Relaxed point defects in In3SeS3 (I-43m)

Each is one defect in a periodic cell, named by the atoms that it adds and removes. Nearby atoms may have rearranged, and its site needn't be the most stable one. Unless it was free, the lattice is the bulk crystal's, which may come from another functional.

One In vacancy (In23S24Se8), relaxed in r2SCAN:
55
Lattice="0 0 -10.9222 0 10.9222 0 10.9222 0 0" pbc="T T T"
Se 1.365 1.364 -9.82
Se 9.546 9.545 -9.823
S 4.07 4.069 -9.654
S 6.843 6.842 -9.655
S 6.701 1.361 -9.56
S 9.551 4.21 -9.56
S 1.362 6.7 -9.56
S 4.211 9.55 -9.56
In 4.026 1.347 -9.471
In 1.348 4.025 -9.471
In 6.828 4.083 -9.485
In 4.084 6.827 -9.485
In 9.565 6.885 -9.472
In 6.886 9.564 -9.472
In 10.916 10.915 -8.07
S 4.142 1.222 -6.831
In 6.767 1.371 -6.815
Se 6.863 4.049 -6.809
S 1.223 4.141 -6.831
In 9.542 4.144 -6.815
In 1.372 6.766 -6.815
S 9.69 6.77 -6.831
Se 4.05 6.862 -6.809
In 4.145 9.541 -6.815
S 6.771 9.689 -6.831
S 9.447 1.465 -6.696
S 1.466 9.446 -6.696
S 6.834 1.226 -4.093
S 1.35 1.349 -4.09
In 3.989 1.396 -4.136
In 1.397 3.988 -4.136
Se 4.073 4.072 -4.104
S 9.686 4.078 -4.093
S 1.227 6.833 -4.093
Se 6.839 6.838 -4.102
In 9.516 6.922 -4.136
In 6.923 9.515 -4.136
S 9.562 9.561 -4.09
S 4.079 9.685 -4.093
In 9.621 1.29 -4.036
In 1.291 9.62 -4.036
S 4.243 1.356 -1.362
In 6.859 1.362 -1.38
In 4.075 4.074 -1.423
In 9.55 4.053 -1.379
S 1.357 4.242 -1.362
S 9.556 6.67 -1.362
In 6.838 6.837 -1.422
In 1.363 6.858 -1.38
In 4.054 9.549 -1.379
S 6.671 9.555 -1.362
Se 9.506 1.405 -1.337
Se 1.406 9.505 -1.337
S 6.814 4.099 -1.242
S 4.1 6.813 -1.242
